Relaxed surfaces of Sr3W2O9 (C2/c)

Miller indices refer to the conventional cell with roughly a = 9.6 Å, b = 5.6 Å, c = 13.8 Å, beta = 103.5°. A slab's termination, or an adsorbate's site, needn't be the most stable one. Unless it was free, the lattice is the bulk crystal's, which may come from another functional.

A (001) slab (18 O, 6 Sr and 4 W atoms), relaxed in r2SCAN:
28
Lattice="5.5817 0 0 -2.7879 4.8355 0 0 0 27.1278" pbc="T T F"
O 2.858 1.345 8.05
O 0.163 1.863 8.048
Sr 1.362 4.048 8.042
O -1.726 4.105 8.045
W 1.36 0.825 8.899
O 5.415 0.203 10.197
Sr 4.151 2.436 10.18
O 1.587 2.453 10.202
O -0.127 4.644 10.197
W 1.36 4.049 11.491
O 3.896 0.791 12.357
O 0.121 3.043 12.361
O 2.853 3.481 12.359
Sr 1.358 0.827 12.708
Sr 4.149 2.441 14.42
O 5.386 0.225 14.767
O 1.611 2.476 14.771
O -0.134 4.623 14.769
W 1.359 4.054 15.636
Sr 1.356 0.831 16.948
O 3.92 0.815 16.925
O 0.092 3.065 16.93
O 2.846 3.459 16.931
W 4.148 2.443 18.228
O -0.237 1.405 19.08
O 2.649 1.923 19.078
O -1.136 3.998 19.082
Sr 1.357 4.056 19.085

A (001) slab with CO added as an adsorbate (1 C, 55 O, 18 Sr and 12 W atoms), relaxed in r2SCAN with the first 27 atoms held:
86
Lattice="-8.3696 4.8355 0 -0.0058 -9.671 0 0 0 27.1278" pbc="T T F"
Sr -4.224 -5.623 6.787
O -1.732 -5.572 6.804
O -5.519 -3.494 6.783
O -8.214 -2.976 6.793
O -2.633 -2.976 6.793
Sr -7.01 -0.784 6.787
Sr -1.426 -0.787 6.787
O -4.519 -0.737 6.806
O -8.309 1.342 6.783
O -2.725 1.34 6.781
O -5.42 1.857 6.793
O -7.305 4.1 6.806
W -7.012 -4.006 7.645
W -1.433 -4.008 7.645
W -4.218 0.827 7.645
Sr -1.434 -7.235 8.927
O -5.69 -5.041 8.929
O -0.109 -5.042 8.927
Sr -4.221 -2.4 8.927
O -2.898 -0.205 8.929
Sr -7.009 2.435 8.925
O -0.162 -9.476 8.951
O -3.992 -7.239 8.953
O -2.948 -4.64 8.952
O -6.78 -2.405 8.956
O -1.198 -2.403 8.955
O -5.737 0.195 8.952
W -4.228 -5.625 10.237
W -7.016 -0.788 10.237
W -1.434 -0.789 10.237
O -2.738 -6.196 11.111
O -4.479 -4.047 11.098
O -8.257 -1.794 11.104
O -2.675 -1.795 11.104
O -5.526 -1.359 11.112
O -7.269 0.79 11.098
O -1.686 0.79 11.098
O -5.462 3.039 11.106
O -8.313 3.477 11.111
Sr -7.022 -4.008 11.453
Sr -1.442 -4.01 11.454
Sr -4.228 0.824 11.456
Sr -1.443 -7.227 13.164
Sr -4.231 -2.399 13.166
Sr -7.022 2.443 13.166
O -0.211 -9.445 13.517
O -3.982 -7.195 13.528
O -5.725 -5.042 13.504
O -0.146 -5.041 13.506
O -2.995 -4.614 13.524
O -6.775 -2.358 13.522
O -1.195 -2.357 13.519
O -2.938 -0.209 13.504
O -5.786 0.228 13.518
W -4.243 -5.617 14.388
W -7.028 -0.78 14.382
W -1.449 -0.779 14.38
O -2.785 -6.2 15.709
Sr -7.037 -4.005 15.695
O -4.48 -4 15.665
Sr -1.454 -4.007 15.691
O -8.319 -1.763 15.661
O -2.736 -1.768 15.658
O -5.575 -1.364 15.697
O -7.269 0.831 15.669
Sr -4.242 0.832 15.693
O -1.689 0.831 15.666
O -5.528 3.07 15.657
O -8.363 3.468 15.693
W -1.455 -7.232 16.975
W -4.24 -2.403 16.972
W -7.037 2.439 16.972
O -0.246 -8.266 17.813
O -6.75 -5.666 17.808
O -1.141 -5.672 17.828
O -3.028 -3.424 17.821
O -5.728 -2.917 17.843
O -0.154 -2.914 17.843
Sr -7.017 -0.782 17.831
O -3.947 -0.834 17.808
Sr -1.453 -0.779 17.83
O -5.823 1.418 17.822
O -2.933 -7.753 17.852
Sr -4.261 -5.629 17.865
C -2.515 -5.044 20.17
O -1.671 -4.645 20.801

A (001) slab with H2O added as an adsorbate (2 H, 55 O, 18 Sr and 12 W atoms), relaxed in r2SCAN with the first 27 atoms held:
87
Lattice="-8.3696 4.8355 0 -0.0058 -9.671 0 0 0 27.1278" pbc="T T F"
Sr -4.224 -5.623 6.787
O -1.732 -5.572 6.804
O -5.519 -3.494 6.783
O -8.214 -2.976 6.793
O -2.633 -2.976 6.793
Sr -7.01 -0.784 6.787
Sr -1.426 -0.787 6.787
O -4.519 -0.737 6.806
O -8.309 1.342 6.783
O -2.725 1.34 6.781
O -5.42 1.857 6.793
O -7.305 4.1 6.806
W -7.012 -4.006 7.645
W -1.433 -4.008 7.645
W -4.218 0.827 7.645
Sr -1.434 -7.235 8.927
O -5.69 -5.041 8.929
O -0.109 -5.042 8.927
Sr -4.221 -2.4 8.927
O -2.898 -0.205 8.929
Sr -7.009 2.435 8.925
O -0.162 -9.476 8.951
O -3.992 -7.239 8.953
O -2.948 -4.64 8.952
O -6.78 -2.405 8.956
O -1.198 -2.403 8.955
O -5.737 0.195 8.952
W -4.228 -5.625 10.238
W -7.017 -0.789 10.238
W -1.433 -0.79 10.237
O -2.738 -6.195 11.112
O -4.479 -4.047 11.1
O -8.258 -1.795 11.104
O -2.675 -1.796 11.103
O -5.526 -1.361 11.111
O -7.269 0.789 11.1
O -1.687 0.789 11.098
O -5.463 3.04 11.104
O -8.312 3.476 11.109
Sr -7.022 -4.011 11.453
Sr -1.442 -4.012 11.459
Sr -4.229 0.822 11.453
Sr -1.447 -7.232 13.167
Sr -4.232 -2.401 13.165
Sr -7.015 2.44 13.166
O -0.21 -9.45 13.512
O -3.991 -7.193 13.513
O -5.724 -5.04 13.515
O -0.147 -5.046 13.51
O -3.002 -4.607 13.541
O -6.777 -2.363 13.512
O -1.191 -2.363 13.506
O -2.935 -0.209 13.506
O -5.784 0.219 13.525
W -4.243 -5.627 14.397
W -7.029 -0.79 14.382
W -1.445 -0.789 14.373
O -2.739 -1.795 15.642
O -5.527 3.049 15.649
O -2.776 -6.231 15.688
Sr -7.034 -4.011 15.689
O -4.488 -4.02 15.701
Sr -1.455 -4.019 15.691
O -8.317 -1.78 15.655
O -5.581 -1.391 15.698
O -7.263 0.811 15.681
Sr -4.238 0.822 15.693
O -1.675 0.804 15.672
O -8.358 3.449 15.677
W -1.447 -7.247 16.971
W -4.234 -2.401 16.969
W -7.027 2.438 16.965
O -0.228 -8.26 17.823
O -2.921 -7.788 17.844
O -6.755 -5.652 17.78
O -1.171 -5.675 17.805
O -3.038 -3.412 17.835
O -0.144 -2.917 17.837
Sr -7.046 -0.757 17.836
O -3.921 -0.819 17.769
Sr -1.45 -0.785 17.827
O -5.817 1.43 17.834
Sr -4.206 -5.66 17.931
O -5.724 -2.862 17.904
H -5.558 -3.773 19.368
H -6.163 -4.991 20.03
O -5.336 -4.499 20.001

A (001) slab with H2O added as an adsorbate (2 H, 55 O, 18 Sr and 12 W atoms), relaxed in r2SCAN with the first 27 atoms held:
87
Lattice="-8.3696 4.8355 0 -0.0058 -9.671 0 0 0 27.1278" pbc="T T F"
Sr -4.224 -5.623 6.787
O -1.732 -5.572 6.804
O -5.519 -3.494 6.783
O -8.214 -2.976 6.793
O -2.633 -2.976 6.793
Sr -7.01 -0.784 6.787
Sr -1.426 -0.787 6.787
O -4.519 -0.737 6.806
O -8.309 1.342 6.783
O -2.725 1.34 6.781
O -5.42 1.857 6.793
O -7.305 4.1 6.806
W -7.012 -4.006 7.645
W -1.433 -4.008 7.645
W -4.218 0.827 7.645
Sr -1.434 -7.235 8.927
O -5.69 -5.041 8.929
O -0.109 -5.042 8.927
Sr -4.221 -2.4 8.927
O -2.898 -0.205 8.929
Sr -7.009 2.435 8.925
O -0.162 -9.476 8.951
O -3.992 -7.239 8.953
O -2.948 -4.64 8.952
O -6.78 -2.405 8.956
O -1.198 -2.403 8.955
O -5.737 0.195 8.952
W -4.228 -5.625 10.238
W -7.018 -0.79 10.238
W -1.433 -0.79 10.237
O -2.739 -6.195 11.115
O -4.48 -4.047 11.101
O -8.259 -1.796 11.102
O -2.675 -1.795 11.103
O -5.527 -1.361 11.11
O -7.269 0.787 11.102
O -1.687 0.788 11.098
O -5.464 3.04 11.102
O -8.312 3.476 11.11
Sr -7.021 -4.011 11.457
Sr -1.44 -4.011 11.459
Sr -4.228 0.822 11.451
Sr -1.455 -7.245 13.166
Sr -4.24 -2.389 13.164
Sr -7.001 2.442 13.166
O -0.211 -9.462 13.513
O -4.007 -7.196 13.517
O -0.16 -5.064 13.509
O -5.728 -5.038 13.522
O -3.01 -4.606 13.538
O -6.788 -2.378 13.519
O -1.184 -2.376 13.508
O -2.931 -0.214 13.508
O -5.793 0.2 13.52
W -4.24 -5.619 14.399
W -7.041 -0.797 14.382
W -1.438 -0.801 14.375
O -8.351 -1.823 15.647
O -2.786 -1.843 15.611
O -5.595 2.995 15.619
O -2.798 -6.262 15.683
O -4.501 -4.099 15.739
Sr -7.033 -4.025 15.695
Sr -1.454 -4.033 15.701
O -5.583 -1.427 15.691
O -0.015 -1.402 15.693
O -7.273 0.746 15.693
Sr -4.239 0.812 15.679
O -1.69 0.756 15.69
W -1.45 -7.275 16.971
W -4.23 -2.394 16.964
W -6.999 2.42 16.967
O -0.239 -8.285 17.837
O -2.938 -7.801 17.83
O -6.75 -5.685 17.813
O -1.193 -5.7 17.809
O -3.034 -3.406 17.837
O -0.137 -2.956 17.809
Sr -7.066 -0.773 17.839
O -3.911 -0.825 17.772
Sr -1.43 -0.826 17.838
O -5.812 1.393 17.834
Sr -4.17 -5.647 17.949
O -5.728 -2.868 17.893
H -5.546 -3.77 19.363
H -6.192 -5.009 19.919
O -5.368 -4.513 19.99

A (001) slab (54 O, 18 Sr and 12 W atoms), relaxed in r2SCAN with the first 27 atoms held:
84
Lattice="-8.3696 4.8355 0 -0.0058 -9.671 0 0 0 27.1278" pbc="T T F"
Sr -4.224 -5.623 6.787
O -1.732 -5.572 6.804
O -5.519 -3.494 6.783
O -8.214 -2.976 6.793
O -2.633 -2.976 6.793
Sr -7.01 -0.784 6.787
Sr -1.426 -0.787 6.787
O -4.519 -0.737 6.806
O -8.309 1.342 6.783
O -2.725 1.34 6.781
O -5.42 1.857 6.793
O -7.305 4.1 6.806
W -7.012 -4.006 7.645
W -1.433 -4.008 7.645
W -4.218 0.827 7.645
Sr -1.434 -7.235 8.927
O -5.69 -5.041 8.929
O -0.109 -5.042 8.927
Sr -4.221 -2.4 8.927
O -2.898 -0.205 8.929
Sr -7.009 2.435 8.925
O -0.162 -9.476 8.951
O -3.992 -7.239 8.953
O -2.948 -4.64 8.952
O -6.78 -2.405 8.956
O -1.198 -2.403 8.955
O -5.737 0.195 8.952
W -4.228 -5.625 10.237
W -7.016 -0.788 10.237
W -1.433 -0.789 10.237
O -2.738 -6.195 11.111
O -4.481 -4.047 11.099
O -8.257 -1.795 11.104
O -2.674 -1.795 11.104
O -5.526 -1.36 11.111
O -7.27 0.789 11.099
O -1.686 0.79 11.098
O -5.463 3.039 11.103
O -8.313 3.477 11.112
Sr -7.02 -4.008 11.455
Sr -1.44 -4.009 11.453
Sr -4.226 0.826 11.452
Sr -1.445 -7.233 13.163
Sr -4.234 -2.386 13.167
Sr -7.011 2.444 13.165
O -0.21 -9.449 13.51
O -3.991 -7.198 13.527
O -0.151 -5.053 13.509
O -5.73 -5.048 13.513
O -3.001 -4.61 13.507
O -6.777 -2.366 13.529
O -1.19 -2.365 13.526
O -2.932 -0.211 13.511
O -5.788 0.218 13.508
W -4.233 -5.61 14.382
W -7.029 -0.779 14.382
W -1.439 -0.782 14.382
O -2.777 -6.211 15.686
Sr -7.027 -4.006 15.692
O -4.476 -4.037 15.677
Sr -1.446 -4.007 15.698
O -8.319 -1.784 15.668
O -2.742 -1.783 15.661
O -5.558 -1.378 15.688
O -7.261 0.801 15.67
Sr -4.233 0.828 15.689
O -1.681 0.808 15.674
O -5.534 3.048 15.664
O -8.354 3.464 15.692
W -1.45 -7.241 16.975
W -4.235 -2.392 16.974
W -7.013 2.435 16.975
O -0.255 -8.273 17.834
O -2.953 -7.754 17.823
O -6.735 -5.683 17.834
O -1.162 -5.681 17.824
Sr -4.232 -5.613 17.833
O -3.037 -3.431 17.824
O -5.733 -2.918 17.827
O -0.149 -2.927 17.817
Sr -7.035 -0.788 17.831
O -3.938 -0.84 17.828
Sr -1.436 -0.797 17.833
O -5.826 1.393 17.828
